Relaxed structures from a DFT study of interstitial Si inside the layer in free-standing monolayer 2H-WS2

They can include metastable forms and reference structures, such as a clean host or a free molecule. Learned potentials proposed many of the starting structures, and made any amorphous part.

A slab (S72SiW36, net moment 2 μB), relaxed in HSE06:
109
Lattice="18.9535 0 0 -9.4768 16.4142 0 0 0 19" pbc="T T F"
S 0 2.177 7.731
S -7.591 15.326 7.731
S 7.593 15.327 7.731
S 3.191 1.842 7.965
S 6.337 1.828 7.985
S 9.477 1.825 7.996
S 12.617 1.828 7.985
S 15.763 1.842 7.965
S -1.606 4.617 7.97
S 1.607 4.617 7.97
S 4.752 4.574 7.985
S 7.902 4.562 7.996
S 11.052 4.562 7.996
S 14.202 4.574 7.985
S -3.162 7.312 7.992
S 0 7.314 7.988
S 3.163 7.312 7.992
S 6.319 7.295 7.996
S 9.477 7.291 7.996
S 12.635 7.295 7.996
S -4.726 10.02 7.992
S -1.575 10.033 7.995
S 1.576 10.034 7.995
S 4.727 10.02 7.992
S 7.892 10.013 7.985
S 11.062 10.013 7.985
S -6.282 12.715 7.969
S 6.282 12.715 7.97
S 9.477 12.73 7.965
S -3.142 12.758 7.988
S 0 12.763 7.995
S 3.143 12.758 7.988
S -4.675 15.498 7.969
S -1.563 15.498 7.992
S 1.564 15.498 7.992
S 4.676 15.498 7.97
W 0.001 0 8.354
W 6.339 0 9.544
W 12.616 0 9.545
W 4.751 2.743 9.533
W 14.203 2.743 9.534
W -1.598 2.774 9.499
W 1.598 2.774 9.498
W -3.169 5.49 9.544
W 0 5.487 9.534
W 3.169 5.49 9.544
W -6.307 10.926 9.544
W 6.308 10.926 9.544
W 9.477 10.929 9.534
W -7.874 13.644 9.498
W 7.874 13.644 9.499
W -4.725 13.671 9.534
W 4.726 13.671 9.534
W -6.276 16.411 9.498
W 6.277 16.412 9.499
W 9.477 0 9.556
W 7.902 2.739 9.553
W 11.052 2.739 9.554
W 6.323 5.474 9.553
W 9.477 5.472 9.557
W 12.631 5.474 9.553
W -4.738 8.208 9.556
W -1.579 8.214 9.553
W 1.58 8.214 9.553
W 4.739 8.208 9.556
W 7.898 8.202 9.553
W 11.056 8.202 9.553
W -3.153 10.94 9.553
W 0 10.943 9.557
W 3.154 10.94 9.553
W -1.574 13.676 9.553
W 1.575 13.676 9.553
Si 0 0 10.669
S 3.156 1.822 11.053
S 6.317 1.827 11.104
S 9.477 1.826 11.114
S 12.637 1.827 11.105
S 15.798 1.822 11.053
S -1.591 4.572 11.083
S 1.591 4.572 11.083
S 4.741 4.558 11.104
S 7.898 4.56 11.114
S 11.056 4.56 11.115
S 14.214 4.558 11.104
S -3.159 7.3 11.113
S 0 7.295 11.108
S 3.159 7.3 11.113
S 6.319 7.295 11.114
S 9.477 7.295 11.114
S 12.635 7.295 11.114
S -4.734 10.029 11.113
S -1.578 10.032 11.116
S 1.579 10.032 11.116
S 4.735 10.029 11.113
S 7.9 10.03 11.105
S 11.054 10.03 11.104
S -6.313 12.751 11.083
S -3.16 12.768 11.107
S 0 12.766 11.116
S 3.16 12.767 11.108
S 6.313 12.751 11.083
S 9.477 12.771 11.053
S -4.722 15.506 11.083
S -1.575 15.5 11.113
S 1.576 15.5 11.113
S 4.722 15.506 11.083
S 0 2.041 11.268
S -7.71 15.394 11.268
S 7.71 15.394 11.269

A slab (S72SiW36, charge -1, net moment 1 μB), relaxed in r2SCAN+rVV10:
109
Lattice="19.0199 0 0 -9.5099 16.4717 0 0 0 19" pbc="T T F"
S -0.024 2.207 7.694
S -7.608 15.346 7.693
S 7.708 15.431 7.759
S 1.596 4.652 7.939
S -4.682 15.527 7.939
S 3.155 1.821 7.968
S 6.339 1.827 7.966
S 9.506 1.829 7.979
S 12.667 1.835 7.975
S 15.825 1.851 7.96
S -1.619 4.642 7.966
S 4.752 4.575 7.966
S 7.922 4.573 7.98
S 11.09 4.577 7.985
S 14.255 4.591 7.98
S -3.173 7.34 7.984
S -0.002 7.349 7.975
S 3.173 7.341 7.975
S 6.338 7.317 7.979
S 9.509 7.314 7.984
S 12.68 7.32 7.99
S 11.104 10.049 7.98
S -4.739 10.052 7.984
S -1.576 10.07 7.984
S 1.587 10.074 7.978
S 4.751 10.063 7.975
S 7.924 10.051 7.975
S -6.298 12.748 7.965
S -3.145 12.794 7.974
S 0.009 12.808 7.978
S 3.169 12.81 7.974
S 6.325 12.777 7.956
S 9.516 12.778 7.959
S -1.565 15.547 7.975
S 1.581 15.554 7.975
S 4.719 15.56 7.956
W 0.092 0.051 8.354
W 15.824 0.006 9.501
W 4.743 2.737 9.518
W 7.917 2.74 9.538
W 11.087 2.745 9.543
W -1.601 2.788 9.499
W 1.536 2.823 9.477
W 14.256 2.753 9.531
W -3.179 5.518 9.544
W 0.004 5.519 9.527
W 3.168 5.508 9.528
W 6.332 5.486 9.538
W 9.505 5.487 9.546
W 12.674 5.491 9.549
W -1.583 8.248 9.549
W 1.586 8.25 9.542
W 4.756 8.239 9.541
W 7.922 8.228 9.543
W 11.093 8.229 9.549
W -6.32 10.958 9.544
W -3.158 10.976 9.549
W 0.008 10.985 9.547
W 3.172 10.983 9.541
W 6.335 10.973 9.534
W 9.513 10.968 9.531
W -7.895 13.691 9.498
W -4.727 13.714 9.526
W -1.572 13.719 9.542
W 1.589 13.726 9.541
W 4.76 13.728 9.524
W 7.917 13.7 9.501
W -6.297 16.389 9.477
W -3.155 16.46 9.528
W 0.005 16.47 9.541
W 3.161 16.47 9.534
W -4.753 8.236 9.554
Si 0.067 0.037 10.646
S 3.124 1.803 11.021
S 6.32 1.825 11.09
S 9.502 1.828 11.104
S 12.679 1.831 11.099
S 15.854 1.835 11.062
S -1.595 4.601 11.084
S 1.592 4.601 11.084
S 4.741 4.559 11.09
S 7.914 4.568 11.102
S 11.088 4.572 11.109
S 14.262 4.575 11.105
S -3.167 7.332 11.117
S 0.004 7.33 11.106
S 3.171 7.327 11.101
S 6.335 7.313 11.104
S 9.504 7.316 11.109
S 12.677 7.318 11.114
S -4.744 10.062 11.116
S -1.574 10.071 11.114
S 1.592 10.073 11.109
S 4.757 10.068 11.103
S 7.926 10.064 11.099
S 11.094 10.063 11.105
S -6.323 12.788 11.084
S -3.159 12.809 11.106
S 0.01 12.813 11.109
S 3.183 12.818 11.098
S 6.347 12.803 11.082
S 9.518 12.812 11.061
S -4.729 15.548 11.084
S -1.578 15.553 11.101
S 1.588 15.556 11.104
S 4.752 15.565 11.082
S -0.013 2.065 11.307
S -7.726 15.427 11.307
S 7.789 15.477 11.255

A slab (S72SiW36, charge -1, net moment 1 μB), relaxed in HSE06:
109
Lattice="18.9535 0 0 -9.4768 16.4142 0 0 0 19" pbc="T T F"
S -0.038 2.214 7.687
S -7.579 15.273 7.686
S 7.703 15.39 7.777
S 1.583 4.637 7.937
S -4.669 15.466 7.937
S 3.134 1.808 7.961
S 6.313 1.818 7.962
S 9.471 1.821 7.978
S 12.622 1.829 7.977
S 15.767 1.847 7.966
S -1.618 4.626 7.97
S 4.731 4.557 7.962
S 7.891 4.555 7.979
S 11.048 4.56 7.986
S 14.201 4.575 7.983
S -3.165 7.315 7.987
S -0.005 7.326 7.975
S 3.159 7.317 7.973
S 6.313 7.291 7.978
S 9.473 7.288 7.986
S 12.633 7.293 7.993
S -4.724 10.015 7.987
S -1.572 10.035 7.986
S 1.582 10.041 7.979
S 4.736 10.031 7.976
S 7.895 10.016 7.977
S 11.063 10.011 7.983
S -6.279 12.699 7.97
S -3.134 12.746 7.975
S 6.311 12.741 7.963
S 9.483 12.731 7.966
S 0.011 12.764 7.98
S 3.161 12.768 7.977
S -1.56 15.491 7.973
S 1.578 15.5 7.976
S 4.713 15.509 7.963
W 0.127 0.073 8.392
W 12.629 -0.001 9.532
W 15.776 0.013 9.505
W 4.719 2.724 9.506
W 7.885 2.728 9.53
W 11.045 2.735 9.539
W 14.203 2.745 9.531
W -1.599 2.779 9.5
W 1.512 2.809 9.462
W -3.173 5.499 9.543
W 0 5.504 9.522
W 3.155 5.488 9.519
W 6.305 5.464 9.53
W 9.467 5.465 9.542
W 12.626 5.472 9.547
W -1.579 8.219 9.546
W 1.579 8.222 9.537
W 4.738 8.211 9.536
W 7.891 8.198 9.539
W 11.052 8.198 9.547
W -6.3 10.916 9.543
W -3.148 10.937 9.546
W 0.008 10.947 9.543
W 3.162 10.947 9.537
W 6.314 10.937 9.532
W 9.479 10.927 9.531
W -7.869 13.64 9.5
W -4.71 13.661 9.522
W -1.567 13.671 9.537
W 1.585 13.679 9.537
W 4.745 13.682 9.524
W 7.898 13.656 9.505
W -6.289 16.319 9.463
W -3.147 16.402 9.52
W 0.003 16.411 9.536
W -4.739 8.207 9.553
Si 0.077 0.043 10.679
S 3.1 1.79 11
S 6.289 1.817 11.076
S 9.463 1.821 11.093
S 12.631 1.825 11.093
S 15.796 1.834 11.059
S 4.718 4.538 11.076
S 7.88 4.549 11.091
S -1.592 4.588 11.077
S 1.581 4.58 11.068
S 11.044 4.554 11.101
S 14.208 4.56 11.101
S -3.158 7.307 11.111
S 0.004 7.306 11.098
S 3.158 7.299 11.089
S 6.309 7.284 11.093
S 9.466 7.287 11.101
S 12.629 7.291 11.108
S -4.728 10.026 11.111
S -1.569 10.037 11.107
S 1.587 10.038 11.1
S 4.74 10.032 11.095
S 7.896 10.026 11.093
S 11.054 10.024 11.101
S -6.299 12.741 11.077
S -3.147 12.764 11.098
S 0.011 12.769 11.101
S 3.172 12.774 11.091
S 6.327 12.761 11.077
S 9.486 12.762 11.059
S -4.719 15.493 11.068
S -1.576 15.5 11.089
S 1.582 15.503 11.095
S 4.739 15.513 11.076
S -0.017 2.076 11.313
S -7.687 15.359 11.314
S 7.76 15.423 11.257

A slab (S72SiW36, charge -2), relaxed in r2SCAN+rVV10:
109
Lattice="19.0199 0 0 -9.5099 16.4717 0 0 0 19" pbc="T T F"
S -0.001 2.16 7.703
S -7.639 15.388 7.702
S 7.642 15.392 7.705
S -1.606 4.633 7.944
S 1.604 4.634 7.943
S -6.299 12.762 7.944
S 6.3 12.764 7.944
S -4.694 15.543 7.942
S 4.695 15.545 7.944
S 3.171 1.83 7.968
S 6.344 1.827 7.971
S 9.509 1.828 7.979
S 12.674 1.828 7.972
S 15.844 1.832 7.968
S 4.755 4.579 7.971
S 7.925 4.575 7.98
S 11.094 4.575 7.981
S 14.263 4.58 7.973
S -3.172 7.335 7.973
S -0.001 7.338 7.971
S 3.17 7.336 7.972
S 6.339 7.32 7.979
S 9.509 7.319 7.981
S 12.68 7.32 7.98
S -4.742 10.056 7.973
S -1.58 10.068 7.974
S 1.58 10.068 7.973
S 4.742 10.057 7.972
S 7.921 10.061 7.972
S 11.099 10.061 7.973
S -3.155 12.801 7.97
S 0 12.805 7.973
S 3.154 12.802 7.97
S 9.51 12.804 7.967
S -1.571 15.548 7.972
S 1.571 15.549 7.972
W 0.004 0.001 8.344
W 4.75 2.742 9.525
W 7.924 2.741 9.539
W 11.095 2.742 9.539
W 14.268 2.743 9.526
W -1.568 2.802 9.489
W 1.564 2.804 9.489
W -3.168 5.51 9.532
W 0 5.503 9.522
W 3.166 5.51 9.531
W 6.337 5.49 9.539
W 9.509 5.489 9.542
W 12.682 5.49 9.54
W -4.753 8.236 9.541
W -1.585 8.245 9.539
W 1.584 8.245 9.538
W 4.752 8.237 9.54
W 7.922 8.236 9.539
W 11.096 8.236 9.54
W -6.321 10.972 9.532
W -3.161 10.976 9.539
W 0 10.98 9.54
W 3.161 10.976 9.538
W 6.321 10.972 9.531
W 9.51 10.983 9.526
W -7.866 13.711 9.488
W -4.743 13.719 9.521
W -1.577 13.72 9.538
W 1.577 13.72 9.538
W 4.743 13.719 9.521
W 7.867 13.712 9.489
W -6.299 16.423 9.488
W 6.3 16.428 9.489
W -3.154 16.458 9.53
W 0 16.467 9.54
W 3.154 16.458 9.531
Si 0.002 0.001 10.616
S 3.144 1.815 11.042
S 15.872 1.816 11.045
S 9.51 12.837 11.045
S 6.329 1.825 11.093
S 9.509 1.828 11.102
S 12.688 1.825 11.094
S -1.594 4.594 11.085
S 1.593 4.595 11.085
S 4.746 4.568 11.093
S 7.921 4.572 11.101
S 11.097 4.573 11.101
S 14.273 4.569 11.094
S -3.168 7.326 11.103
S 0 7.321 11.097
S 3.167 7.327 11.102
S 6.338 7.32 11.102
S 9.509 7.323 11.101
S 12.68 7.32 11.103
S -4.748 10.064 11.103
S -1.582 10.067 11.106
S 1.582 10.067 11.105
S 4.748 10.064 11.102
S 7.925 10.075 11.094
S 11.093 10.075 11.094
S -6.327 12.793 11.084
S -3.169 12.81 11.097
S 0 12.807 11.105
S 3.169 12.81 11.096
S 6.327 12.794 11.084
S -4.733 15.552 11.084
S -1.581 15.55 11.101
S 1.58 15.55 11.102
S 4.734 15.553 11.084
S -0.001 2.037 11.298
S -7.746 15.451 11.297
S 7.747 15.453 11.296

A slab (S72SiW36, charge -2, net moment 2 μB), relaxed in r2SCAN+rVV10:
109
Lattice="19.0199 0 0 -9.5099 16.4717 0 0 0 19" pbc="T T F"
S 7.606 15.368 7.549
S 0.017 2.106 7.722
S -7.687 15.435 7.728
S 3.194 1.844 7.944
S 12.673 1.833 7.944
S -1.596 4.609 7.924
S 1.612 4.609 7.944
S 14.267 4.58 7.935
S -3.168 7.329 7.947
S 0.001 7.329 7.949
S 12.684 7.322 7.948
S -4.747 10.062 7.947
S -1.583 10.067 7.948
S 4.741 10.056 7.947
S 7.925 10.055 7.945
S 11.101 10.063 7.936
S -6.319 12.784 7.925
S -3.164 12.807 7.949
S 3.15 12.798 7.942
S 6.308 12.761 7.936
S 1.57 15.547 7.946
S -4.714 15.562 7.943
S 4.698 15.551 7.935
S 6.353 1.833 7.954
S 9.512 1.831 7.958
S 15.845 1.799 7.953
S 4.765 4.584 7.954
S 7.93 4.577 7.958
S 11.098 4.579 7.954
S 3.172 7.329 7.955
S 6.342 7.32 7.959
S 9.515 7.319 7.954
S 1.578 10.063 7.954
S -0.006 12.806 7.954
S 9.481 12.817 7.953
S -1.577 15.553 7.954
W 9.406 16.42 8.426
W 3.195 0.004 9.49
W 12.65 0.002 9.506
W 7.929 2.749 9.519
W 11.1 2.747 9.513
W -1.551 2.777 9.467
W 1.602 2.765 9.49
W 4.768 2.752 9.511
W 14.253 2.756 9.494
W -3.169 5.496 9.502
W -0.004 5.494 9.502
W 3.178 5.505 9.516
W 6.346 5.49 9.52
W 9.515 5.492 9.517
W 12.692 5.492 9.509
W -4.752 8.237 9.51
W -1.585 8.242 9.512
W 1.583 8.237 9.517
W 4.752 8.241 9.519
W 7.93 8.237 9.514
W 11.103 8.243 9.51
W -6.335 10.977 9.502
W -3.165 10.977 9.512
W -0.006 10.977 9.516
W 3.163 10.975 9.514
W 6.328 10.952 9.507
W 9.514 10.962 9.495
W -7.885 13.735 9.469
W -4.755 13.721 9.502
W -1.585 13.723 9.516
W 1.577 13.721 9.514
W 4.733 13.713 9.494
W 7.849 13.826 9.454
W 6.391 16.349 9.451
W -3.154 16.47 9.515
W 0.003 16.465 9.518
Si 9.422 16.424 10.722
S 3.174 1.832 11.048
S 15.869 1.777 10.996
S 6.334 12.798 11.042
S 9.474 12.849 11
S 4.742 15.556 11.041
S 6.344 1.831 11.078
S 9.517 1.831 11.078
S 12.691 1.832 11.066
S -1.595 4.574 11.056
S 1.595 4.587 11.062
S 4.759 4.577 11.079
S 7.932 4.578 11.081
S 11.105 4.579 11.074
S 14.276 4.568 11.07
S -3.169 7.319 11.07
S -0.004 7.316 11.073
S 3.169 7.327 11.082
S 6.346 7.324 11.079
S 9.519 7.325 11.074
S 12.685 7.322 11.072
S -4.755 10.067 11.07
S -1.587 10.064 11.079
S 1.579 10.065 11.079
S 4.747 10.067 11.082
S 7.933 10.072 11.068
S 11.095 10.076 11.07
S -6.346 12.802 11.056
S -3.176 12.809 11.072
S -0.004 12.806 11.078
S 3.168 12.809 11.074
S 1.583 15.548 11.081
S -4.74 15.559 11.062
S -1.58 15.552 11.08
S 0.013 2.027 11.285
S -7.752 15.469 11.282
S 7.712 15.431 11.451

A slab (S72SiW36), relaxed in r2SCAN+rVV10:
109
Lattice="19.0199 0 0 -9.5099 16.4717 0 0 0 19" pbc="T T F"
S 15.832 1.834 6.831
S 7.92 15.538 6.831
S 0.012 1.836 6.877
S 3.199 1.814 6.852
S 6.351 1.826 6.867
S 9.513 1.828 6.869
S 12.675 1.831 6.866
S -1.578 4.55 6.879
S 1.586 4.607 6.851
S 4.767 4.582 6.858
S 7.935 4.577 6.866
S 11.101 4.577 6.872
S 14.271 4.576 6.877
S -3.166 7.314 6.883
S -0.005 7.314 6.883
S 3.173 7.331 6.867
S 6.347 7.328 6.866
S 9.518 7.325 6.874
S 12.686 7.322 6.882
S -4.756 10.065 6.888
S -1.59 10.06 6.885
S 1.579 10.063 6.874
S 4.755 10.069 6.869
S 7.93 10.069 6.872
S 11.099 10.07 6.882
S -6.343 12.817 6.883
S -3.177 12.809 6.885
S -0.008 12.806 6.877
S 3.162 12.805 6.865
S 6.338 12.806 6.865
S 9.514 12.815 6.877
S 4.744 15.55 6.859
S -7.943 15.575 6.879
S -4.763 15.555 6.883
S -1.59 15.551 6.874
S 1.576 15.552 6.865
W 3.17 0.025 8.438
W 6.34 0 8.437
W 15.859 0.005 8.408
W 18.93 0.013 8.411
W 7.931 2.746 8.43
W 11.097 2.745 8.432
W 14.269 2.733 8.43
W 17.401 2.66 8.411
W 1.631 2.771 8.416
W 4.767 2.751 8.421
W -3.163 5.48 8.438
W 0.023 5.477 8.438
W 3.182 5.497 8.421
W 6.349 5.495 8.425
W 9.516 5.492 8.434
W 12.683 5.487 8.439
W -4.75 8.231 8.448
W -1.586 8.228 8.447
W 1.586 8.235 8.437
W 4.759 8.239 8.43
W 7.929 8.239 8.434
W 11.099 8.237 8.442
W -6.341 10.987 8.448
W -3.171 10.98 8.449
W -0.002 10.978 8.442
W 3.167 10.979 8.433
W 6.341 10.982 8.432
W 9.509 10.985 8.439
W -7.93 13.737 8.438
W -4.762 13.729 8.448
W -1.588 13.726 8.442
W 1.582 13.724 8.432
W 4.749 13.719 8.424
W 7.917 13.735 8.43
W -0.002 16.469 8.433
W 3.162 16.469 8.424
S 3.19 1.848 10.001
S 6.344 1.836 9.992
S 9.511 1.83 9.995
S 12.68 1.822 9.991
S 15.852 1.799 9.999
S -1.575 4.519 9.977
S 1.611 4.583 10.001
S 4.766 4.581 9.985
S 7.929 4.577 9.992
S 11.097 4.572 9.999
S 14.271 4.565 9.998
S -3.165 7.305 10.01
S 0.005 7.308 10.002
S 3.177 7.32 9.992
S 6.344 7.322 9.992
S 9.511 7.321 9.999
S 12.681 7.316 10.006
S -4.757 10.065 10.011
S -1.584 10.062 10.009
S 1.587 10.063 10.001
S 4.756 10.067 9.994
S 7.924 10.069 9.999
S 11.092 10.069 10.005
S -6.35 12.823 10.01
S -3.172 12.814 10.009
S 0.001 12.811 10.001
S 3.169 12.811 9.993
S 6.334 12.814 9.991
S 9.504 12.821 9.998
S -7.968 15.592 9.977
S -4.763 15.567 10.003
S -1.586 15.559 10.001
S 1.585 15.555 9.993
S 4.758 15.558 9.976
S 7.899 15.573 9.999
Si 0.162 1.923 10.208
S 0.056 1.863 12.169

A slab (S72SiW36), relaxed in HSE06:
109
Lattice="18.9535 0 0 -9.4768 16.4142 0 0 0 19" pbc="T T F"
S 3.188 1.81 6.847
S 15.779 1.83 6.825
S 1.582 4.592 6.847
S 4.724 15.494 6.848
S 7.894 15.485 6.823
S 0.014 1.831 6.87
S 6.329 1.82 6.86
S 9.48 1.822 6.862
S 12.631 1.825 6.859
S -1.571 4.529 6.876
S 4.752 4.567 6.852
S 7.909 4.562 6.86
S 11.064 4.562 6.867
S 14.223 4.559 6.874
S -3.155 7.286 6.88
S -0.005 7.285 6.879
S 3.162 7.306 6.86
S 6.326 7.303 6.859
S 9.487 7.3 6.868
S 12.643 7.295 6.877
S -4.739 10.029 6.883
S -1.586 10.023 6.88
S 1.572 10.027 6.867
S 4.738 10.034 6.861
S 7.903 10.035 6.864
S 11.061 10.035 6.876
S -6.323 12.773 6.878
S -3.168 12.764 6.88
S -0.01 12.76 6.87
S 3.149 12.76 6.857
S 6.316 12.761 6.857
S 9.481 12.772 6.871
S -7.919 15.524 6.874
S -4.749 15.503 6.879
S -1.586 15.497 6.868
S 1.569 15.497 6.858
W 3.156 0.027 8.429
W 6.317 0.001 8.426
W 15.799 0.002 8.394
W 18.858 0.016 8.399
W 17.343 2.643 8.401
W 4.752 2.743 8.41
W 7.904 2.737 8.419
W 11.058 2.735 8.422
W 14.219 2.722 8.421
W 1.628 2.764 8.408
W -3.15 5.458 8.432
W 0.023 5.455 8.43
W 3.172 5.48 8.41
W 6.328 5.477 8.414
W 9.483 5.473 8.423
W 12.64 5.467 8.431
W -4.733 8.201 8.44
W -1.58 8.198 8.439
W 1.581 8.206 8.426
W 4.743 8.211 8.418
W 7.903 8.211 8.422
W 11.061 8.209 8.432
W -6.32 10.949 8.438
W -3.161 10.941 8.439
W -0.003 10.939 8.431
W 3.156 10.941 8.42
W 6.319 10.944 8.419
W 9.476 10.948 8.428
W -7.904 13.691 8.428
W -4.746 13.682 8.437
W -1.584 13.678 8.431
W 1.575 13.676 8.419
W 4.732 13.672 8.41
W 7.888 13.688 8.418
W -0.003 16.412 8.421
W 3.15 16.411 8.411
S 3.184 1.843 9.988
S 6.323 1.83 9.977
S 9.478 1.823 9.979
S 12.635 1.814 9.976
S 15.796 1.786 9.984
S -1.567 4.497 9.965
S 14.221 4.547 9.985
S 1.61 4.571 9.988
S 4.752 4.567 9.97
S 7.902 4.562 9.977
S 11.058 4.556 9.984
S -3.153 7.278 9.997
S 0.006 7.282 9.988
S 3.168 7.297 9.976
S 6.322 7.298 9.976
S 9.478 7.296 9.984
S 12.637 7.29 9.992
S -4.741 10.03 9.997
S -1.578 10.026 9.994
S 1.581 10.028 9.985
S 4.739 10.033 9.977
S 7.895 10.034 9.982
S 11.052 10.035 9.99
S -6.33 12.78 9.995
S -3.162 12.77 9.994
S 0 12.766 9.985
S 3.157 12.766 9.975
S 6.31 12.77 9.974
S 9.469 12.777 9.983
S -7.946 15.542 9.963
S -4.748 15.514 9.987
S -1.581 15.504 9.985
S 1.578 15.5 9.976
S 4.739 15.502 9.959
S 7.866 15.52 9.983
Si 0.184 1.92 10.224
S 0.072 1.866 12.177

A slab (S72SiW36, charge +1, net moment 1 μB), relaxed in HSE06:
109
Lattice="18.9535 0 0 -9.4768 16.4142 0 0 0 19" pbc="T T F"
S 0.047 2.115 7.699
S 7.611 15.332 7.717
S -7.629 15.396 7.699
S 15.767 1.84 7.929
S -1.594 4.582 7.943
S 14.203 4.569 7.943
S -3.16 7.304 7.947
S -4.732 10.026 7.948
S 11.057 10.015 7.944
S -6.306 12.743 7.943
S 6.291 12.719 7.95
S 9.478 12.734 7.932
S 4.686 15.503 7.949
S 3.195 1.843 7.964
S 6.333 1.832 7.964
S 9.474 1.825 7.966
S 12.615 1.825 7.951
S 1.609 4.596 7.952
S 4.753 4.569 7.964
S 7.899 4.561 7.968
S 11.049 4.56 7.959
S 0.003 7.301 7.954
S 3.164 7.303 7.966
S 6.317 7.292 7.967
S 9.474 7.289 7.959
S 12.633 7.294 7.952
S -1.576 10.032 7.956
S 1.578 10.031 7.963
S 4.729 10.02 7.964
S 7.889 10.012 7.953
S -3.152 12.766 7.954
S -0.001 12.765 7.962
S 3.148 12.76 7.96
S -4.694 15.509 7.951
S -1.571 15.503 7.964
S 1.565 15.499 7.962
W 9.441 16.401 8.445
W 6.332 0.005 9.522
W 9.476 0.001 9.527
W 12.617 0.003 9.516
W 15.768 0.015 9.48
W 4.757 2.747 9.523
W 7.903 2.739 9.528
W 11.053 2.74 9.52
W 14.202 2.741 9.497
W 17.363 2.734 9.48
W 1.594 2.762 9.498
W 0.004 5.474 9.506
W 3.171 5.481 9.523
W 6.324 5.474 9.529
W 9.478 5.472 9.523
W 12.632 5.473 9.512
W 15.786 5.48 9.501
W -4.739 8.206 9.509
W -1.581 8.207 9.512
W 1.578 8.209 9.522
W 4.74 8.206 9.528
W 7.899 8.201 9.522
W 11.056 8.202 9.513
W -3.159 10.941 9.512
W -0.002 10.942 9.521
W 3.155 10.94 9.524
W 6.312 10.924 9.518
W 9.475 10.928 9.5
W 12.639 10.932 9.501
W 7.894 13.646 9.481
W -4.735 13.68 9.506
W -1.579 13.676 9.521
W 1.575 13.676 9.523
W 4.73 13.673 9.51
W 11.052 13.67 9.481
W -6.289 16.412 9.499
Si 0.034 0.017 10.774
S 15.79 1.83 11.033
S -1.594 4.558 11.047
S -6.325 12.754 11.048
S 9.481 12.76 11.035
S 3.164 1.826 11.051
S 6.326 1.827 11.088
S 9.481 1.826 11.086
S 12.636 1.83 11.073
S 1.59 4.575 11.068
S 4.746 4.564 11.088
S 7.904 4.563 11.088
S 11.06 4.563 11.079
S 14.214 4.56 11.064
S -3.161 7.295 11.067
S -0.005 7.29 11.073
S 3.158 7.3 11.085
S 6.322 7.297 11.087
S 9.482 7.296 11.08
S 12.637 7.295 11.071
S -4.74 10.029 11.067
S -1.584 10.028 11.074
S 1.575 10.03 11.082
S 4.735 10.029 11.085
S 7.903 10.027 11.075
S 11.057 10.029 11.065
S -3.165 12.764 11.072
S -0.003 12.763 11.082
S 3.159 12.767 11.08
S 6.317 12.753 11.06
S -4.72 15.504 11.067
S -1.576 15.499 11.083
S 1.576 15.501 11.083
S 4.727 15.509 11.058
S -0.001 2.063 11.298
S -7.689 15.381 11.301
S 7.713 15.396 11.255

A slab (S72SiW36, net moment 2 μB), relaxed in HSE06:
109
Lattice="18.9535 0 0 -9.4768 16.4142 0 0 0 19" pbc="T T F"
S 0.002 2.177 7.731
S -7.59 15.327 7.731
S 7.594 15.327 7.731
S 3.192 1.843 7.964
S 6.338 1.829 7.984
S 9.479 1.825 7.995
S 12.619 1.829 7.984
S 15.765 1.843 7.964
S -1.604 4.617 7.969
S 1.609 4.617 7.969
S 4.753 4.574 7.984
S 7.904 4.563 7.995
S 11.054 4.563 7.995
S 14.205 4.574 7.984
S -3.16 7.312 7.99
S 0.002 7.314 7.987
S 3.165 7.312 7.99
S 6.321 7.296 7.995
S 9.479 7.291 7.995
S 12.637 7.296 7.994
S -4.725 10.021 7.99
S -1.574 10.034 7.993
S 1.578 10.034 7.993
S 4.729 10.021 7.99
S 7.894 10.014 7.984
S 11.064 10.014 7.984
S -6.28 12.716 7.969
S 6.285 12.716 7.969
S 9.479 12.731 7.964
S -3.141 12.758 7.987
S 0.002 12.763 7.993
S 3.145 12.758 7.987
S -4.674 15.498 7.969
S -1.562 15.498 7.99
S 1.566 15.498 7.99
S 4.678 15.498 7.969
W 0.002 0.001 8.354
W 6.34 0.001 9.543
W 12.617 0.001 9.543
W 4.753 2.744 9.533
W 14.205 2.744 9.533
W -1.595 2.774 9.498
W 1.599 2.774 9.498
W -3.167 5.49 9.543
W 0.002 5.487 9.533
W 3.171 5.49 9.543
W -6.305 10.926 9.543
W 6.309 10.926 9.543
W 9.479 10.93 9.533
W -7.872 13.645 9.498
W 7.876 13.645 9.498
W -4.723 13.672 9.533
W 4.727 13.672 9.533
W -6.275 16.412 9.498
W 6.279 16.412 9.498
W 9.479 0.001 9.554
W 7.904 2.739 9.552
W 11.054 2.739 9.552
W 6.324 5.475 9.552
W 9.479 5.472 9.555
W 12.633 5.475 9.552
W -4.736 8.208 9.554
W -1.577 8.214 9.552
W 1.581 8.214 9.552
W 4.74 8.208 9.554
W 7.9 8.203 9.552
W 11.058 8.203 9.552
W -3.152 10.941 9.552
W 0.002 10.944 9.555
W 3.156 10.941 9.552
W -1.572 13.676 9.552
W 1.576 13.676 9.552
Si 0.002 0.001 10.67
S 3.158 1.823 11.053
S 6.32 1.828 11.103
S 9.479 1.826 11.113
S 12.638 1.828 11.103
S 15.8 1.823 11.053
S -1.589 4.573 11.082
S 1.593 4.573 11.082
S 4.743 4.559 11.103
S 7.9 4.561 11.113
S 11.058 4.561 11.113
S 14.215 4.559 11.103
S -3.157 7.301 11.111
S 0.002 7.295 11.106
S 3.161 7.301 11.111
S 6.321 7.295 11.113
S 9.479 7.295 11.113
S 12.636 7.295 11.112
S -4.732 10.029 11.111
S -1.576 10.033 11.114
S 1.58 10.033 11.114
S 4.736 10.029 11.111
S 7.902 10.031 11.103
S 11.056 10.031 11.103
S -6.311 12.752 11.082
S -3.157 12.768 11.106
S 0.002 12.766 11.114
S 3.162 12.768 11.106
S 6.315 12.752 11.082
S 9.479 12.771 11.053
S -4.72 15.507 11.082
S -1.573 15.501 11.111
S 1.578 15.501 11.111
S 4.724 15.507 11.082
S 0.002 2.041 11.269
S -7.707 15.395 11.269
S 7.712 15.395 11.269
